Relaxed structures: F-43m ZnTe(110) on Pnma SrCaSi(100)

5 cells of ZnTe(110) on 3 of SrCaSi(100), with [1-11] along [011]; the film is strained by +4.4% and −1.9% in the plane and −0.9% along its normal. The learned potential PET-MAD placed the film on the substrate, for up to three pairs of terminations. DFT then relaxed up to 6 Å on each side of the interface, with the rest of the substrate held and the rest of the film rigid, and the same atoms of each slab alone.

The interface (36 Ca, 36 Si, 36 Sr, 45 Te and 45 Zn atoms), relaxed in r2SCAN+rVV10:
198
Lattice="4.911 9.1053 0 -9.8219 9.1053 0 0 0 56" pbc="T T F"
Sr -3.683 7.402 6.88
Sr 1.228 7.402 6.88
Sr -3.683 16.507 6.88
Ca -3.689 3.647 7.512
Ca 1.222 3.647 7.512
Ca -3.689 12.752 7.512
Si -1.227 5.574 8.124
Si -6.138 14.679 8.124
Si -1.227 14.679 8.124
Si -8.596 10.054 8.701
Si -3.685 10.054 8.701
Si 1.226 10.054 8.701
Ca -6.138 8.548 9.276
Ca -1.227 8.548 9.276
Ca 3.684 8.548 9.276
Sr -1.226 2.92 10.233
Sr -6.137 12.025 10.233
Sr -1.226 12.025 10.233
Sr -3.682 6.197 10.607
Sr 1.229 6.197 10.607
Sr -3.682 15.303 10.607
Ca -8.595 9.768 11.687
Ca -3.684 9.768 11.687
Ca 1.227 9.768 11.687
Si -6.139 8.139 12.322
Si -1.228 8.139 12.322
Si 3.683 8.139 12.322
Si -3.683 3.587 12.595
Si 1.228 3.587 12.595
Si -3.683 12.692 12.595
Ca -1.228 5.227 13.283
Ca -6.139 14.332 13.283
Ca -1.228 14.332 13.283
Sr -1.228 1.633 14.302
Sr -6.139 10.739 14.302
Sr -1.228 10.739 14.302
Sr -3.683 7.472 14.648
Sr 1.228 7.472 14.648
Sr -3.683 16.578 14.648
Ca -3.683 3.878 15.667
Ca 1.228 3.878 15.667
Ca -3.683 12.984 15.667
Si -1.228 5.519 16.355
Si -6.139 14.624 16.355
Si -1.228 14.624 16.355
Si -8.594 10.071 16.628
Si -3.683 10.071 16.628
Si 1.228 10.071 16.628
Ca -6.139 8.431 17.316
Ca -1.228 8.431 17.316
Ca 3.683 8.431 17.316
Sr -1.228 2.92 18.335
Sr -6.139 12.025 18.335
Sr -1.228 12.025 18.335
Sr -3.683 6.186 18.681
Sr 1.228 6.186 18.681
Sr -3.683 15.291 18.681
Ca -8.594 9.78 19.7
Ca -3.683 9.78 19.7
Ca 1.228 9.78 19.7
Si -6.139 8.139 20.388
Si -1.228 8.139 20.388
Si 3.683 8.139 20.388
Si -3.683 3.587 20.661
Si 1.228 3.587 20.661
Si -3.683 12.692 20.661
Ca -1.228 5.227 21.349
Ca -6.139 14.332 21.349
Ca -1.228 14.332 21.349
Sr -1.228 1.633 22.368
Sr -6.139 10.739 22.368
Sr -1.228 10.739 22.368
Sr -3.683 7.472 22.714
Sr 1.228 7.472 22.714
Sr -3.683 16.578 22.714
Ca -3.683 3.878 23.733
Ca 1.228 3.878 23.733
Ca -3.683 12.984 23.733
Si -1.228 5.519 24.421
Si -6.139 14.624 24.421
Si -1.228 14.624 24.421
Si -8.594 10.071 24.694
Si -3.683 10.071 24.694
Si 1.228 10.071 24.694
Ca -1.214 8.49 25.244
Ca -6.166 8.43 25.316
Ca 3.742 8.4 25.35
Sr -1.267 2.765 26.349
Sr -6.2 11.723 26.377
Sr -1.205 12.034 26.45
Sr 1.209 6.296 26.558
Sr -3.606 6.174 26.65
Sr -3.539 15.378 26.918
Ca -3.564 9.655 27.8
Si -1.23 7.849 28.072
Si 1.09 3.686 28.192
Si 3.646 7.946 28.247
Si -6.174 8.57 28.203
Ca 1.192 9.508 28.308
Ca -8.796 9.769 28.263
Si -3.644 12.519 28.6
Ca -6.292 14.18 28.91
Si -3.712 3.837 29.21
Ca -1.006 5.199 29.75
Ca -5.532 6.37 29.767
Zn -1.242 8.329 30.308
Zn 1.508 3.339 30.426
Zn 2.39 11.396 30.583
Zn -3.822 13.637 30.628
Sr -1.32 11.672 30.82
Sr -5.45 10.24 30.917
Sr 3.721 7.936 31.316
Zn -3.758 4.706 31.592
Te -3.23 7.434 31.815
Te 0.81 9.328 31.763
Te -0.227 1.991 31.868
Te -6.231 13.368 31.9
Te -2.03 14.57 32.229
Te 0.397 5.683 33.898
Te -2.548 10.954 33.917
Te -3.431 3.696 34.021
Te -6.399 9.221 33.988
Zn 0.071 10.526 34.124
Zn -0.737 3.352 34.152
Zn -3.803 8.652 34.186
Zn -6.877 14.332 34.346
Zn -2.732 16.054 34.321
Te -5.328 16.457 34.314
Zn -0.278 6.829 36.147
Zn -3.239 12.288 36.13
Te 0.033 1.929 36.214
Zn -4.216 5.064 36.202
Te -2.922 7.325 36.24
Te 0.961 9.176 36.193
Zn -7.145 10.5 36.174
Te -5.888 12.79 36.218
Zn 3.605 8.796 36.282
Te -1.923 14.565 36.291
Zn -0.796 3.238 38.339
Te -3.442 3.708 38.338
Te 0.487 5.529 38.338
Zn -3.742 8.701 38.339
Te -6.389 9.171 38.338
Zn 0.186 10.522 38.339
Te -2.46 10.992 38.338
Zn -6.689 14.165 38.339
Zn -2.76 15.986 38.339
Te -5.406 16.456 38.338
Te -0.004 1.887 40.471
Zn -4.234 5.059 40.471
Zn -0.305 6.88 40.471
Te -2.951 7.35 40.471
Zn 3.624 8.701 40.471
Te 0.978 9.171 40.471
Zn -7.18 10.522 40.471
Zn -3.251 12.344 40.471
Te -5.897 12.814 40.471
Te -1.969 14.635 40.471
Zn -0.796 3.238 42.605
Te -3.442 3.708 42.604
Te 0.487 5.529 42.604
Zn -3.742 8.701 42.605
Te -6.389 9.171 42.604
Zn 0.186 10.522 42.605
Te -2.46 10.992 42.604
Zn -6.689 14.165 42.605
Zn -2.76 15.986 42.605
Te -5.406 16.456 42.604
Te -0.014 1.899 44.746
Zn -4.245 5.066 44.71
Zn -0.316 6.887 44.71
Te -2.96 7.362 44.746
Zn 3.613 8.708 44.71
Te 0.969 9.183 44.746
Zn -7.191 10.53 44.71
Zn -3.263 12.351 44.71
Te -5.907 12.825 44.746
Te -1.978 14.646 44.746
Te -3.446 3.7 46.84
Te 0.482 5.521 46.84
Te -6.393 9.164 46.84
Te -2.464 10.985 46.84
Te -5.411 16.448 46.84
Zn -0.799 3.227 46.93
Zn -3.746 8.69 46.93
Zn 0.183 10.511 46.93
Zn -6.692 14.153 46.93
Zn -2.763 15.974 46.93
Zn -4.48 5.462 48.435
Zn -0.552 7.283 48.435
Zn 3.377 9.104 48.435
Zn -7.427 10.925 48.435
Zn -3.498 12.746 48.435
Te -0.088 2.012 49.155
Te -3.034 7.475 49.155
Te 0.894 9.296 49.155
Te -5.981 12.938 49.155
Te -2.052 14.76 49.155

The strained slab of F-43m ZnTe(110) alone (45 Te and 45 Zn atoms), relaxed in r2SCAN+rVV10:
90
Lattice="4.911 9.1053 0 -9.8219 9.1053 0 0 0 30.72" pbc="T T F"
Te -0.048 2.007 6.675
Te -2.993 7.47 6.675
Te 0.934 9.291 6.676
Te -5.941 12.932 6.677
Te -2.011 14.755 6.676
Zn -4.443 5.461 7.397
Zn -0.515 7.282 7.396
Zn 3.413 9.104 7.396
Zn -7.391 10.924 7.397
Zn -3.461 12.746 7.397
Zn -0.761 3.222 8.9
Zn -3.707 8.685 8.9
Zn 0.222 10.508 8.9
Zn -6.654 14.149 8.9
Zn -2.725 15.969 8.901
Te -3.413 3.696 8.99
Te 0.517 5.517 8.99
Te -6.359 9.159 8.991
Te -2.429 10.981 8.99
Te -5.376 16.445 8.99
Te 0.022 1.895 11.084
Zn -4.206 5.063 11.121
Zn -0.277 6.885 11.121
Te -2.925 7.358 11.084
Zn 3.651 8.706 11.121
Te 1.004 9.181 11.085
Zn -7.153 10.526 11.121
Zn -3.224 12.348 11.121
Te -5.872 12.821 11.084
Te -1.942 14.642 11.085
Zn -0.759 3.232 13.228
Te -3.405 3.702 13.227
Te 0.524 5.523 13.227
Zn -3.706 8.695 13.228
Te -6.352 9.165 13.227
Zn 0.223 10.516 13.228
Te -2.423 10.986 13.227
Zn -6.652 14.158 13.228
Zn -2.723 15.979 13.228
Te -5.369 16.449 13.227
Te 0.033 1.881 15.36
Zn -4.197 5.053 15.361
Zn -0.268 6.874 15.361
Te -2.914 7.344 15.36
Zn 3.661 8.695 15.361
Te 1.015 9.165 15.36
Zn -7.143 10.516 15.361
Zn -3.214 12.337 15.361
Te -5.861 12.807 15.36
Te -1.932 14.628 15.36
Zn -0.759 3.232 17.494
Te -3.405 3.702 17.493
Te 0.524 5.523 17.493
Zn -3.706 8.695 17.494
Te -6.352 9.165 17.493
Zn 0.223 10.516 17.494
Te -2.423 10.986 17.493
Zn -6.652 14.158 17.494
Zn -2.723 15.979 17.494
Te -5.369 16.449 17.493
Te 0.023 1.892 19.635
Zn -4.208 5.06 19.599
Zn -0.279 6.881 19.599
Te -2.923 7.355 19.635
Zn 3.65 8.702 19.599
Te 1.006 9.176 19.635
Zn -7.155 10.523 19.599
Zn -3.226 12.344 19.599
Te -5.87 12.818 19.635
Te -1.941 14.639 19.635
Te -3.41 3.694 21.73
Te 0.519 5.515 21.73
Te -6.356 9.157 21.73
Te -2.427 10.978 21.73
Te -5.374 16.441 21.73
Zn -0.762 3.22 21.819
Zn -3.709 8.683 21.819
Zn 0.22 10.504 21.819
Zn -6.655 14.147 21.819
Zn -2.726 15.968 21.819
Zn -4.443 5.455 23.324
Zn -0.515 7.276 23.324
Zn 3.414 9.097 23.324
Zn -7.39 10.918 23.324
Zn -3.461 12.74 23.324
Te -0.051 2.005 24.045
Te -2.997 7.469 24.045
Te 0.931 9.29 24.045
Te -5.944 12.932 24.045
Te -2.015 14.753 24.045
